Relaxed crystal structures

CrReO5 (P4/n), relaxed in r2SCAN:
{"group": "P4/n", "origin": 2, "cell": {"a": 6.771, "c": 3.771}, "sites": [["Cr", "2c", 0.25, 0.25, 0.2366], ["Re", "2b", 0.25, 0.75, 0.5], ["O", "2c", 0.25, 0.25, 0.7375], ["O", "8g", 0.2944, 0.5422, 0.2434]]}

Sr3Cr2O5 (Immm), relaxed in r2SCAN+U:
{"group": "Immm", "cell": {"a": 3.467, "b": 3.96, "c": 20.927}, "sites": [["Sr", "2c", 0.5, 0.5, 0], ["Sr", "4i", 0, 0, 0.3119], ["Cr", "4i", 0, 0, 0.0961], ["O", "2a", 0, 0, 0], ["O", "4j", 0, 0.5, 0.0959], ["O", "4i", 0, 0, 0.1921]]}

Ca3Cr2O5 (Immm), relaxed in r2SCAN:
{"group": "Immm", "cell": {"a": 3.205, "b": 3.849, "c": 20.151}, "sites": [["Ca", "2c", 0.5, 0.5, 0], ["Ca", "4i", 0, 0, 0.3101], ["Cr", "4i", 0, 0, 0.0978], ["O", "2a", 0, 0, 0], ["O", "4j", 0, 0.5, 0.097], ["O", "4i", 0, 0, 0.196]]}

Sr4Cr3O7 (Immm), relaxed in r2SCAN:
{"group": "Immm", "cell": {"a": 3.457, "b": 3.953, "c": 28.82}, "sites": [["Sr", "4i", 0, 0, 0.4312], ["Sr", "4i", 0, 0, 0.295], ["Cr", "2a", 0, 0, 0], ["Cr", "4i", 0, 0, 0.1384], ["O", "2d", 0, 0.5, 0], ["O", "4i", 0, 0, 0.069], ["O", "4j", 0, 0.5, 0.1383], ["O", "4i", 0, 0, 0.2077]]}

Sr5Cr4O9 (Cmmm), relaxed in r2SCAN:
{"group": "Cmmm", "cell": {"a": 3.937, "b": 37.685, "c": 3.493}, "sites": [["Sr", "2c", 0.5, 0, 0.5], ["Sr", "4j", 0, 0.3962, 0.5], ["Sr", "4i", 0, 0.173, 0], ["Cr", "4i", 0, 0.0531, 0], ["Cr", "4j", 0, 0.2772, 0.5], ["O", "2a", 0, 0, 0], ["O", "4i", 0, 0.4471, 0], ["O", "4i", 0, 0.1062, 0], ["O", "4j", 0, 0.3301, 0.5], ["O", "4j", 0, 0.2244, 0.5]]}

Sr5Cr4O9 (I-4m2), relaxed in r2SCAN:
{"group": "I-4m2", "cell": {"a": 3.966, "c": 33.379}, "sites": [["Sr", "2b", 0, 0, 0.5], ["Sr", "4e", 0, 0, 0.3976], ["Sr", "4e", 0, 0, 0.2945], ["Cr", "4e", 0, 0, 0.0527], ["Cr", "4e", 0, 0, 0.1516], ["O", "4f", 0, 0.5, 0.051], ["O", "4f", 0, 0.5, 0.948], ["O", "4f", 0, 0.5, 0.1519], ["O", "4f", 0, 0.5, 0.8426], ["O", "2c", 0, 0.5, 0.25]]}
